Relaxed structures: P-4m2 Si3Ge(110) [diamond structure (100)] on I-42m Cu2HgGeS4(001)

1 cell of Si3Ge(110) on 1 of Cu2HgGeS4(001), with [001] along [100]; the film is strained by +0.4% and −0.1% in the plane and −0.1% along its normal. The learned potential PET-MAD placed the film on the substrate, for up to three pairs of terminations. DFT then relaxed up to 6 Å on each side of the interface, with the rest of the substrate held and the rest of the film rigid, and the same atoms of each slab alone.

The strained slab of P-4m2 Si3Ge(110) [diamond structure (100)] alone (Ge9H4Si27), relaxed in r2SCAN+rVV10:
40
Lattice="5.4911 0 0 0 5.4911 0 0 0 40.32" pbc="T T F"
Si 3.325 5.48 7.458
Ge 3.653 1.814 8.895
Si 1.643 5.277 8.998
Si 5.443 0.873 10.253
Si 2.583 3.507 10.263
Ge 4.08 4.872 11.595
Si 1.241 2.214 11.697
Si 2.644 0.778 12.979
Si 5.426 3.569 13.072
Ge 4.037 2.173 14.38
Si 1.291 4.916 14.408
Si 5.442 0.816 15.759
Si 2.629 3.526 15.761
Si 1.291 2.171 17.14
Ge 4.037 4.919 17.113
Si 2.629 0.78 18.494
Si 5.442 3.562 18.491
Ge 4.037 2.173 19.846
Si 1.291 4.916 19.873
Si 5.442 0.816 21.224
Si 2.629 3.526 21.226
Si 1.291 2.171 22.605
Ge 4.037 4.919 22.578
Si 2.629 0.78 23.959
Si 5.442 3.562 23.956
Ge 4.037 2.173 25.311
Si 1.291 4.916 25.338
Si 5.437 0.797 26.694
Si 2.635 3.542 26.686
Si 1.298 2.172 28.047
Ge 4.031 4.909 28.065
Si 2.637 0.813 29.425
Si 5.435 3.517 29.423
Si 1.251 4.948 30.74
Ge 4.107 2.094 30.793
H 2.104 4.146 31.65
H 3.305 2.947 31.769
Si 5.42 0.714 32.153
H 4.55 5.338 32.996
H 0.766 1.556 33.053
